Relaxed structures: Ni3Bi on amorphous HfO2

The learned potential PET-MAD made the oxide and the electrode by melting and quenching. DFT then relaxed the atoms toward forces of 0.1 eV/Å.

A periodic stack of oxide and electrode (Bi18Hf42Ni53O84), relaxed in r2SCAN:
197
Lattice="10.5 0 0 0 10.5 0 0 0 27.3248" pbc="T T T"
Hf 4.278 5.742 0.063
Hf 5.731 0.288 0.232
O 9.117 3.129 0.168
O 7.227 9.344 0.737
O 1.606 2.293 0.813
Hf 7.466 7.269 0.884
O 0.411 7.68 1.147
O 6.309 5.455 1.246
O 9.294 0.805 1.524
O 0.851 4.731 1.5
O 3.866 7.043 1.635
O 2.07 10 1.65
O 3.816 4.554 1.716
O 4.869 9.677 1.728
Hf 0.033 9.609 1.94
O 6.347 1.238 2.075
O 8.834 6.396 2.327
Hf 2.276 3.443 2.431
Hf 0.332 6.21 2.714
O 6.541 7.575 2.688
Hf 3.378 8.846 2.713
O 8.815 8.803 2.791
Hf 5.157 5.883 2.948
Hf 6.904 9.731 2.875
O 3.225 1.862 3.32
Hf 9.268 1.909 3.309
O 1.372 7.844 3.449
O 0.656 2.689 3.495
Hf 5.184 1.843 3.599
O 0.077 0.147 3.704
O 5.44 3.913 3.66
O 2.089 4.953 3.925
O 7.987 0.595 4.139
O 8.21 3.439 4.081
O 4.276 7.396 4.119
O 5.328 10.365 4.148
Hf 8.276 7.206 4.18
O 9.808 5.742 4.49
O 2.647 9.812 4.491
Hf 1.589 1.18 4.822
O 6.546 6.081 4.815
O 7.28 8.879 4.936
O 9.834 8.264 5.349
Hf 1.4 8.447 5.386
O 9.956 1.881 5.476
O 5.852 2.022 5.55
Hf 6.38 4.041 5.507
Hf 9.604 3.983 5.629
Hf 9.29 10.265 5.597
O 2.513 2.631 5.818
Hf 2.459 4.588 5.846
Hf 4.648 7.085 6.021
Hf 6.213 10.299 6.013
O 4.565 4.968 6.168
O 2.636 7.027 6.219
O 0.818 10.244 6.215
O 7.985 4.277 6.645
O 0.697 4.606 6.64
O 5.141 8.836 6.775
O 7.923 0.04 6.952
Bi 4.772 5.907 9.38
Bi 5.552 1.767 9.751
Bi 2.348 3.392 9.937
Bi 0.907 6.584 9.998
Bi 8.865 4.112 10.2
Bi 7.79 7.745 10.831
Bi 4.129 9.583 10.822
Ni 4.707 3.858 10.967
Ni 6.705 5.281 11.177
Ni 2.981 5.817 11.343
Ni 5.155 7.214 11.511
Bi 8.351 0.577 11.59
Ni 6.982 2.862 11.614
Ni 3.651 1.707 11.732
Ni 0.63 4.554 11.664
Ni 5.808 0.659 12.332
Ni 8.919 5.779 12.325
Ni 0.642 6.811 12.493
Ni 3.074 7.801 12.597
Bi 0.981 2.067 12.749
Ni 9.155 3.225 12.741
Ni 2.927 3.921 12.718
Ni 4.995 5.295 12.876
Bi 0.939 9.318 12.961
Ni 5.238 2.893 13.197
Ni 6.843 6.832 13.172
Ni 8.948 8.166 13.211
Ni 5.383 8.828 13.19
Ni 3.496 10.238 13.386
Ni 7.234 4.361 13.47
Ni 7.312 9.91 13.83
Ni 10.427 4.883 13.949
Ni 9.56 0.341 14.023
Ni 2.263 5.892 13.969
Ni 7.559 1.889 14.056
Ni 3.22 2.02 14.091
Ni 4.482 6.956 14.453
Ni 5.288 0.938 14.688
Ni 4.04 4.377 14.81
Ni 8.556 6.349 14.797
Ni 0.226 7.329 14.773
Ni 2.583 8.228 14.914
Ni 9.921 2.604 15.034
Ni 1.754 3.72 15.063
Ni 6.157 5.52 15.145
Ni 6.736 7.941 15.255
Ni 4.763 9.236 15.438
Ni 6.06 3.139 15.462
Ni 8.949 8.94 15.474
Ni 2.883 0.299 15.631
Ni 8.329 4.192 15.626
Ni 0.819 9.623 15.67
Ni 7.019 10.372 16.088
Ni 0.326 5.292 16.156
Ni 3.74 2.512 16.271
Ni 2.921 5.813 16.3
Ni 9.537 0.535 16.366
Ni 4.928 7.254 16.848
Ni 1.283 7.395 16.83
Bi 1.169 1.975 17.019
Ni 9.425 7.172 16.972
Ni 7.187 6.082 17.09
Ni 3.055 8.915 17.108
Bi 7.801 2.118 17.236
Bi 4.722 0.457 17.541
Bi 5.011 4.478 17.558
Bi 7.304 8.522 17.922
Bi 9.218 4.875 18.141
Bi 0.118 9.278 18.178
Bi 3.044 6.972 18.772
Ni 5.76 6.562 19.122
O 5.814 1.667 20.238
O 8.854 0.185 20.489
O 6.329 9.026 20.765
O 0.676 5.107 21.001
Hf 7.017 0.288 21.105
O 5.404 6.604 21.07
O 8.165 6.63 21.057
O 3.716 4.157 21.245
Hf 1.79 3.511 21.426
Hf 0.027 0.03 21.47
O 0.393 2.021 21.71
Hf 5.05 2.509 21.767
O 3.125 1.829 21.852
O 1.954 9.838 21.88
Hf 9.733 6.011 22.003
Hf 6.821 7.666 22.084
O 10.267 8.399 22.141
O 6.054 4.244 22.355
O 7.244 1.813 22.499
Hf 4.511 5.615 22.516
O 5.206 0.484 22.733
O 9.176 4.223 22.874
O 2.695 6.357 22.951
Hf 1.665 8.086 22.959
O 7.533 9.592 23.048
Hf 3.29 0.289 23.143
O 10.095 0.322 23.395
O 1.532 3.63 23.36
Hf 7.435 3.552 23.569
O 0.381 6.348 23.744
O 8.4 7.04 23.67
O 5.474 7.139 23.71
O 3.419 8.866 23.745
Hf 10.4 2.384 23.868
O 3.903 4.397 24.177
Hf 9.302 8.935 24.16
Hf 6.88 0.625 24.353
O 5.732 2.395 24.439
Hf 1.965 5.22 24.638
O 0.879 8.813 24.604
O 8.525 2.111 24.652
O 2.851 1.26 24.855
O 10.414 4.117 25.15
O 7.556 4.633 25.243
Hf 9.284 5.93 25.245
Hf 4.574 8.166 25.292
Hf 4.118 2.873 25.532
O 8.39 10.208 25.456
O 5.578 9.968 25.559
O 3.191 6.667 25.846
O 0.421 1.742 25.892
O 9.489 7.852 25.915
O 2.53 4.025 26.298
O 0.74 5.982 26.314
O 2.811 9.199 26.473
Hf 1.024 8.015 26.567
O 5.289 4.049 26.707
Hf 9.12 1.076 26.809
O 7.066 1.649 26.794
O 5.681 7.19 26.777
Hf 2.12 0.58 26.932
O 4.053 1.381 27.141
Hf 0.578 3.742 27.069
O 8.438 5.793 27.146
Hf 7.297 4.092 27.16
O 0.227 10.006 27.165

A periodic stack of oxide and electrode (Bi18Hf42Ni53O84), relaxed in r2SCAN:
197
Lattice="10.5 0 0 0 10.5 0 0 0 26.0692" pbc="T T T"
O 7.091 9.331 0.145
O 9.689 2.137 0.191
Hf 5.471 3.677 0.276
O 9.62 8.257 0.268
Hf 7.951 0.789 0.378
O 4.39 1.884 0.55
Hf 2.699 7.978 0.849
O 4.108 9.567 0.836
O 7.148 2.566 0.961
O 1.243 6.271 1.032
O 1.782 1.389 1.051
O 3.803 4.277 1.341
O 9.459 0.111 1.616
Hf 5.795 8.933 1.744
O 7.113 7.332 1.821
O 4.3 7.263 1.911
Hf 10.483 2.001 2.019
Hf 3.141 2.476 2.12
O 6.153 4.65 2.056
O 1.606 8.976 2.14
O 6.772 0.169 2.184
O 9.548 3.975 2.172
Hf 10.134 8.801 2.248
Hf 0.459 5.332 2.727
O 1.417 3.411 2.812
O 9.549 6.835 2.772
Hf 7.626 3.526 2.873
Hf 4.419 5.513 2.858
O 3.562 1.009 3.501
O 0.69 0.842 3.62
O 8.903 1.914 3.584
O 2.467 5.783 3.584
O 3.915 3.527 3.794
Hf 7.677 7.116 3.806
O 8.637 9.061 3.777
O 6.045 8.662 3.885
O 6.415 2.297 4.007
Hf 7.497 0.387 4.089
O 8.047 5.068 4.179
O 0.599 8.498 4.307
O 5.555 5.993 4.489
Hf 2.129 10.214 4.52
O 3.172 8.407 4.808
O 0.465 5.368 4.913
Hf 4.703 1.853 5.073
Hf 2.469 4.113 5.116
Hf 10.276 1.632 5.366
Hf 1.721 7.026 5.39
O 6.069 0.288 5.499
Hf 4.926 9.039 5.577
O 8.787 0.237 5.732
O 1.602 2.505 5.655
O 8.542 7.233 5.659
Hf 9.794 8.914 5.787
O 3.641 0.192 5.873
O 0.803 10.427 6.038
O 9.382 3.256 6.101
Hf 8.823 5.101 6.069
O 4.352 3.54 6.186
O 2.997 5.729 6.286
Hf 5.195 5.568 6.407
O 7.029 5.007 6.829
O 5.222 7.559 6.791
O 0.556 7.681 6.781
Bi 9.521 1.887 9.092
Bi 6.235 2.194 9.425
Bi 9.787 5.271 9.385
Bi 9.443 9.054 9.445
Bi 5.729 9.485 9.83
Bi 5.933 5.66 9.947
Bi 2.417 0.178 10.177
Bi 2.851 7.348 10.247
Bi 2.979 3.372 10.414
Ni 7.533 7.676 10.729
Ni 7.944 0.462 10.845
Ni 1.439 5.33 10.943
Ni 0.119 3.261 11.088
Ni 10.363 0.578 11.181
Ni 9.861 7.073 11.263
Ni 0.932 8.814 11.306
Ni 8.032 5.337 11.428
Ni 5.721 1.03 11.7
Ni 5.506 3.649 11.654
Ni 5.233 7.5 11.749
Ni 3.829 5.556 12.148
Ni 1.56 1.76 12.169
Bi 8.278 2.857 12.19
Ni 9.172 9.308 12.244
Ni 6.813 9.312 12.269
Ni 10.164 5.162 12.491
Ni 1.73 6.788 12.729
Ni 3.828 2.191 12.806
Ni 2.082 4.028 13.014
Ni 8.062 7.136 12.991
Ni 6.19 5.578 13.118
Ni 7.715 0.57 13.519
Ni 6.104 2.428 13.635
Bi 1.766 9.583 13.574
Ni 10.285 7.662 13.656
Ni 10.091 0.633 13.797
Ni 0.055 3.081 13.791
Ni 3.742 7.666 13.777
Bi 4.916 10.394 13.945
Ni 4.461 4.09 13.96
Ni 6.051 7.962 13.985
Ni 8.493 5.003 14.234
Ni 1.977 1.584 14.411
Ni 0.593 5.419 14.504
Ni 8.412 8.934 14.489
Ni 2.897 5.657 14.596
Ni 8.417 2.53 14.857
Ni 5.144 6.098 15.181
Ni 1.643 7.537 15.302
Ni 4.183 2.186 15.426
Ni 6.435 3.931 15.409
Ni 7.412 6.887 15.442
Ni 1.911 3.599 15.517
Ni 6.522 1.385 15.693
Ni 0.058 9.429 15.723
Ni 8.616 0.341 15.849
Ni 9.759 6.902 15.785
Ni 0.036 1.766 15.914
Ni 6.485 9.299 15.922
Ni 9.907 4.026 16.004
Bi 4.07 8.112 16.53
Bi 2.184 0.563 16.847
Ni 4.775 0.305 16.877
Bi 4.135 4.44 16.912
Bi 7.837 5.072 17.2
Bi 1.091 5.599 17.21
Ni 8.533 2.321 17.329
Bi 8.578 8.534 17.424
Ni 5.791 2.429 17.613
Ni 7.118 0.308 17.728
Ni 10.071 0.291 17.913
O 9.033 2.914 19.21
O 1.801 2.584 19.47
O 5.555 2.605 19.608
O 6.942 10.35 19.583
Hf 3.595 1.927 19.752
O 0.232 0.362 19.867
Hf 7.484 1.779 19.995
O 4.846 8.112 20.016
Hf 8.568 5.049 20.141
O 5.264 5.191 20.246
O 2.375 5.87 20.328
O 7.649 6.788 20.254
O 3.709 0.164 20.46
Hf 0.153 2.438 20.535
O 10.475 4.602 20.512
O 10.119 7.622 20.68
Hf 5.462 9.776 20.736
Hf 4.078 6.569 20.969
O 7.514 3.749 21.126
Hf 0.407 9.408 21.23
O 8.915 1.482 21.477
Hf 5.491 3.735 21.535
Hf 0.843 6.207 21.491
O 3.683 2.72 21.641
O 2.013 8.113 21.633
O 6.273 1.341 21.712
Hf 8.067 7.579 21.981
O 9.11 5.815 22.329
O 6.478 9.047 22.345
O 0.923 2.658 22.436
O 9.244 9.243 22.357
O 4.171 5 22.534
O 6.618 6.154 22.948
O 4.234 7.539 22.893
Hf 7.676 1.676 23.124
O 1.628 5.311 23.142
O 1.033 9.994 23.118
Hf 2.698 3.569 23.29
O 6.517 3.359 23.473
Hf 2.534 8.504 23.594
O 9.064 3.111 23.722
Hf 7.992 4.827 23.778
O 0.579 7.481 23.826
Hf 4.901 6.046 24.192
O 8.089 8.127 24.193
O 4.075 9.912 24.153
Hf 9.964 9.124 24.335
Hf 6.022 9.297 24.3
O 2.356 1.793 24.38
Hf 0.208 2.16 24.443
O 9.239 0.528 24.49
O 6.695 0.713 24.645
O 4.159 4.194 24.829
O 1.06 3.875 25.062
Hf 0.829 5.84 25.084
O 2.886 6.931 25.078
O 9.232 5.747 25.212
O 6.644 5.244 25.43
O 5.694 7.587 25.352
O 1.819 9.355 25.496
Hf 3.108 0.512 25.692
Hf 7.818 7.165 25.967

A periodic stack of oxide and electrode (Bi18Hf42Ni53O84), relaxed in r2SCAN:
197
Lattice="10.5 0 0 0 10.5 0 0 0 26.0802" pbc="T T T"
O 5.979 1.079 0.093
Hf 2.397 10.246 0.06
O 0.667 0.749 0.2
Hf 0.729 4.454 0.48
O 7.363 3.165 0.772
Hf 5.593 9.735 0.9
O 9.188 6.343 1.194
O 6.642 5.667 1.253
O 4.282 2.994 1.373
O 9.817 3.309 1.369
O 1.383 6.335 1.381
O 3.651 0.312 1.647
Hf 9.787 1.081 1.591
O 6.966 8.209 1.558
O 3.966 6.474 1.656
O 1.722 9.158 1.775
O 9.45 9.51 1.791
Hf 6.058 2.095 1.888
O 1.993 4 2.077
Hf 8.231 4.578 2.107
Hf 0.048 7.829 2.074
O 6.881 0.232 2.23
O 4.801 8.794 2.6
O 1.002 1.333 2.658
Hf 5.747 6.903 2.682
Hf 2.967 2.373 2.975
Hf 2.696 5.651 3.144
O 7.528 2.846 3.234
Hf 3.059 9.394 3.267
Hf 7.935 9.493 3.402
O 4.925 1.728 3.585
O 1.863 7.625 3.617
O 9.249 0.699 3.697
O 9.418 5.069 3.708
O 6.755 5.332 3.7
O 9.542 7.856 3.848
O 3.779 4.037 4.088
O 6.984 7.895 4.151
O 2.829 0.63 4.279
O 4.343 6.61 4.257
Hf 0.628 0.963 4.643
O 1.528 2.857 4.666
O 1.502 5.456 4.815
Hf 8.23 6.398 4.914
O 7.006 0.201 4.955
Hf 7.933 2.022 4.99
O 0.832 9.563 5.241
Hf 4.832 0.848 5.365
O 4.443 9.287 5.376
Hf 10.358 4.269 5.541
Hf 5.938 4.518 5.453
Hf 0.977 7.531 5.468
O 9.812 2.191 5.721
O 8.1 4.25 5.729
O 6.155 2.517 5.859
Hf 2.811 3.781 6.074
O 9.882 6.358 6.114
Hf 4.533 7.377 6.07
O 6.505 6.365 6.168
O 3.628 2.025 6.441
O 4.323 5.066 6.541
O 2.611 7.415 6.528
O 1.121 4.08 7.05
Bi 0.446 9.838 8.887
Bi 10.139 2.656 9.331
Bi 8.603 6.291 9.301
Bi 5.024 9.035 9.425
Bi 6.415 2.273 9.454
Bi 1.92 6.964 10.141
Ni 8.867 8.841 10.105
Bi 5.312 5.723 10.157
Bi 3.207 1.653 10.344
Ni 2.506 9.487 10.502
Ni 7.11 10.33 10.485
Ni 0.079 5.143 10.745
Ni 8.407 4.031 10.805
Ni 9.688 0.454 10.892
Ni 6.876 7.879 11.018
Ni 7.992 1.822 11.482
Ni 0.287 8.917 11.548
Ni 9.23 7.147 11.704
Ni 4.155 7.757 11.693
Ni 5.588 1.34 11.79
Ni 10.359 2.838 11.858
Ni 7.327 5.755 11.934
Ni 1.253 0.616 11.996
Ni 6.22 3.572 11.989
Ni 3.681 10.482 12.274
Ni 5.945 9.541 12.362
Bi 2.073 4.206 12.535
Ni 8.482 9.451 12.488
Ni 0.932 6.694 12.578
Ni 4.615 5.245 12.685
Ni 9.595 5.099 12.868
Ni 2.182 8.711 12.896
Ni 8.258 3.265 13.249
Ni 9.602 1.127 13.291
Ni 4.201 2.844 13.306
Ni 5.857 7.184 13.309
Ni 7.309 0.847 13.525
Ni 3.115 6.723 13.835
Ni 4.299 8.886 13.87
Ni 0.252 9.706 13.941
Ni 5.075 0.638 14.035
Ni 6.649 4.989 13.959
Ni 10.487 3.124 14.209
Bi 8.975 7.497 14.303
Bi 2.297 0.936 14.403
Ni 6.256 2.761 14.444
Ni 6.624 9.136 14.635
Ni 0.843 5.263 14.651
Ni 0.965 7.558 14.823
Ni 4.481 4.64 15.094
Ni 8.846 4.866 15.113
Ni 8.701 10.254 15.174
Ni 2.375 3.419 15.375
Ni 8.395 2.435 15.472
Ni 6.924 6.725 15.528
Ni 2.677 8.86 15.517
Ni 4.722 7.445 15.637
Ni 0.019 1.231 15.723
Ni 4.455 2.163 15.805
Ni 6.585 0.847 15.908
Ni 4.676 9.97 16.037
Bi 2.637 6.09 16.508
Bi 6.646 4.452 16.683
Bi 0.363 9.294 16.718
Bi 0.06 3.707 16.805
Bi 6.563 8.652 17.266
Ni 3.894 3.767 17.485
Bi 8.471 0.942 17.641
Ni 3.735 8.511 17.718
Bi 3.379 0.84 17.796
Ni 5.766 2.195 17.911
O 3.843 4.447 19.379
O 0.669 6.731 19.58
O 3.705 7.968 19.565
O 6.291 2.833 19.904
O 1.032 3.088 19.939
O 6.244 6.411 19.921
O 0.487 10.211 19.851
Hf 4.231 2.622 20.139
O 9.038 4.733 20.065
Hf 0.486 4.933 20.443
O 8.696 8.44 20.442
Hf 4.112 6.154 20.499
Hf 0.184 8.36 20.53
Hf 7.194 4.702 20.623
O 5.954 9.99 20.683
Hf 0.353 1.428 20.783
O 2.931 0.977 20.892
Hf 3.84 9.516 20.908
O 8.891 1.469 21.047
Hf 6.871 8.147 20.95
O 2.402 5.578 21.485
Hf 6.949 1.515 21.569
O 1.966 8.89 21.684
O 5.168 4.985 21.807
O 4.784 7.732 21.856
O 4.92 1.982 21.966
O 7.671 6.051 22.211
O 7.245 3.439 22.34
O 0.156 4.796 22.44
O 10.372 7.523 22.46
O 1.079 1.801 22.641
O 6.963 8.705 22.896
O 4.195 10.014 22.933
Hf 3.161 1.366 23.009
O 3.154 3.456 23.423
Hf 2.001 5.12 23.435
O 7.208 0.854 23.472
Hf 6.249 4.981 23.482
Hf 9.365 6.039 23.517
O 10.019 10.096 23.524
Hf 1.189 8.653 23.555
Hf 5.086 8.408 23.788
O 2.749 7.106 23.895
O 1.932 10.441 24.095
Hf 8.21 9.691 24.24
Hf 0.109 1.509 24.431
O 9.207 2.848 24.369
O 5.641 6.586 24.621
O 5.643 3.48 24.704
O 8.876 7.755 24.718
O 7.917 5.284 24.759
O 0.426 5.638 24.821
Hf 7.409 2.288 25.011
O 3.535 1.334 25.116
O 1.381 3.032 25.344
O 6.547 8.948 25.33
Hf 3.781 3.234 25.492
O 2.874 5.087 25.519
O 1.339 8.413 25.598
O 8.693 0.702 25.706
O 4.018 8.794 25.763
Hf 7.435 6.95 25.966
Hf 2.808 7.03 26.063

A periodic stack of oxide and electrode (Bi18Hf42Ni53O84), relaxed in r2SCAN:
197
Lattice="10.5 0 0 0 10.5 0 0 0 26.7875" pbc="T T T"
O 9.068 7.901 0.101
Hf 3.189 6.62 0.216
O 4.76 10.393 0.162
Hf 3.251 1.505 0.281
O 1.288 0.966 0.628
Hf 7.401 6.72 0.682
O 8.919 2.418 0.902
O 9.161 5.57 1.038
O 7.231 9.716 1.095
O 1.484 5.951 1.184
O 5.535 2.364 1.424
O 4.029 5.186 1.422
O 3.227 8.333 1.386
Hf 7.345 1.27 1.683
O 6.801 4.862 1.687
O 5.658 7.287 1.664
O 0.739 9.052 1.708
O 2.969 2.91 1.8
Hf 5.118 9.315 1.795
Hf 9.253 9.054 1.978
Hf 8.955 4.005 2.227
O 3.434 0.404 2.266
O 8.11 7.458 2.539
Hf 2.12 4.665 2.577
O 0.354 3.388 2.724
O 8.774 0.241 2.915
O 5.921 0.439 3.042
Hf 5.333 5.5 3.001
O 7.705 2.639 3.089
Hf 2.251 9.455 3.063
Hf 4.333 2.138 3.236
O 4.381 8.98 3.738
O 3.446 5.787 3.861
O 1.162 0.388 4.029
O 5.565 3.724 4.069
O 8.569 4.883 4.121
O 9.787 8.57 4.05
O 0.908 5.461 4.184
O 2.682 3.305 4.261
Hf 0.853 2.288 4.376
O 5.941 6.699 4.537
Hf 7.869 7.317 4.478
O 2.144 8.258 4.813
O 7.369 9.155 4.934
Hf 8.952 0.026 4.975
O 4.244 1.237 4.995
O 9.437 2.043 4.957
Hf 7.403 3.031 5.045
Hf 5.562 10.317 5.081
Hf 4.109 7.543 5.321
O 7.144 1.107 5.597
Hf 2.289 4.992 5.616
Hf 0.33 7.995 5.729
Hf 9.798 4.927 5.831
O 9.077 6.853 5.965
O 0.843 3.536 6.072
O 4.868 8.972 6.363
O 10.093 9.678 6.389
O 3.654 6.077 6.533
O 8.21 4.003 6.552
O 0.879 6.164 6.617
Bi 5.982 5.891 9.179
Bi 2.829 7.839 9.431
Bi 8.86 7.412 9.616
Bi 0.236 10.44 9.673
Bi 0.559 3.55 9.887
Bi 3.858 1.185 9.977
Bi 7.413 2.428 10.298
Ni 2.042 5.777 10.933
Ni 0.605 7.849 10.875
Ni 5.398 4.257 11.079
Ni 4.501 6.636 11.074
Ni 2.283 9.86 11.108
Ni 6.357 10.392 11.06
Ni 7.733 5.386 11.23
Ni 10.158 5.604 11.232
Ni 6.684 7.753 11.152
Ni 4.557 8.977 11.319
Ni 8.719 9.608 11.292
Ni 3.246 3.537 11.39
Ni 9.659 1.406 11.49
Ni 1.583 1.73 11.489
Ni 5.161 1.943 12.077
Ni 9.325 3.611 12.201
Ni 2.64 7.753 12.318
Ni 1.214 4.08 12.436
Ni 8.919 7.311 12.355
Ni 7.49 1.209 12.665
Ni 6.959 3.59 12.685
Ni 3.421 5.603 12.803
Ni 6.005 5.778 12.836
Bi 0.421 8.944 13.194
Ni 0.701 6.261 13.341
Bi 7.194 9.048 13.4
Bi 3.631 10.459 13.352
Ni 0.342 2.164 13.51
Ni 2.763 2.413 13.493
Ni 4.684 3.816 13.508
Ni 4.789 7.689 13.471
Ni 8.473 5.345 13.588
Ni 9.391 0.425 13.699
Ni 8.418 2.792 14.318
Ni 5.968 1.966 14.371
Ni 2.263 4.657 14.517
Ni 10.385 4.198 14.554
Ni 1.314 0.359 14.717
Ni 2.711 7.147 14.688
Ni 6.912 6.775 14.792
Ni 9.322 7.355 14.771
Ni 6.567 4.357 14.96
Ni 5.5 10.126 15.018
Ni 4.541 5.66 15.099
Ni 7.666 0.599 15.289
Ni 1.617 2.642 15.628
Ni 9.88 1.689 15.845
Ni 0.706 6.093 15.818
Ni 9.617 9.79 15.847
Ni 4.949 7.922 15.896
Ni 1.045 8.473 15.858
Ni 3.213 9.572 15.92
Ni 8.702 5.236 15.978
Bi 4.211 2.868 16.123
Ni 7.419 8.734 16.197
Ni 2.651 4.844 16.733
Bi 7.549 2.834 16.883
Bi 1.279 0.381 17.286
Bi 6.359 6.202 17.262
Bi 0.211 3.937 17.43
Bi 2.818 7.29 17.432
Bi 9.478 7.499 17.404
Ni 8.267 0.283 17.528
Bi 5.581 10.018 17.554
O 8.928 0.722 19.274
O 0.252 8.351 20.034
Hf 10.383 10.23 20.3
O 7.813 3.491 20.378
O 5.735 1.594 20.642
Hf 7.715 1.603 20.674
O 1.426 5.373 20.735
O 2.984 3.473 20.86
O 5.52 5.172 20.939
O 3.584 7.485 20.875
O 6.191 9.022 20.952
Hf 3.622 5.522 21.116
Hf 10.483 6.707 21.141
O 8.414 6.906 21.119
O 3.249 0.199 21.349
O 10.099 1.938 21.509
O 8.766 9.923 21.45
Hf 7.425 5.022 21.587
Hf 4.136 2.024 21.667
Hf 0.959 3.509 21.662
Hf 4.373 9.054 21.697
O 9.673 4.785 21.965
Hf 7.488 8.376 22.24
O 0.713 10.292 22.189
O 7.584 1.303 22.728
O 0.689 7.335 22.807
O 2.301 2.218 22.962
O 3.448 5.74 23.129
O 6.888 6.494 23.063
Hf 9.518 0.55 23.154
O 4.776 3.22 23.224
O 7.514 3.909 23.318
Hf 2.217 0.275 23.432
O 5.613 8.553 23.424
O 3.045 8.881 23.375
O 4.532 0.636 23.518
O 1.033 4.194 23.515
O 8.579 9.295 23.9
Hf 9.444 4.295 24.019
Hf 2.186 7.134 24.005
Hf 6.336 2.17 24.097
O 9.46 2.189 24.451
Hf 2.989 3.825 24.515
Hf 5.681 6.581 24.623
O 0.486 0.221 24.682
O 9.479 6.139 24.697
Hf 4.76 9.708 24.983
O 6.591 0.282 25.142
O 2.03 5.586 25.449
O 3.997 7.675 25.393
O 2.795 10.404 25.505
O 4.443 5.124 25.552
O 4.379 2.616 25.75
O 1.92 2.658 25.773
O 6.991 2.89 25.809
O 1.288 7.827 25.822
Hf 7.957 9.462 25.781
O 6.528 8.038 25.869
O 10.251 4.099 26.013
O 6.821 5.544 25.955
Hf 10.429 2.125 26.235
Hf 10.498 6.105 26.365
Hf 0.991 9.732 26.455
Hf 5.684 3.928 26.773
O 9.518 10.415 26.756
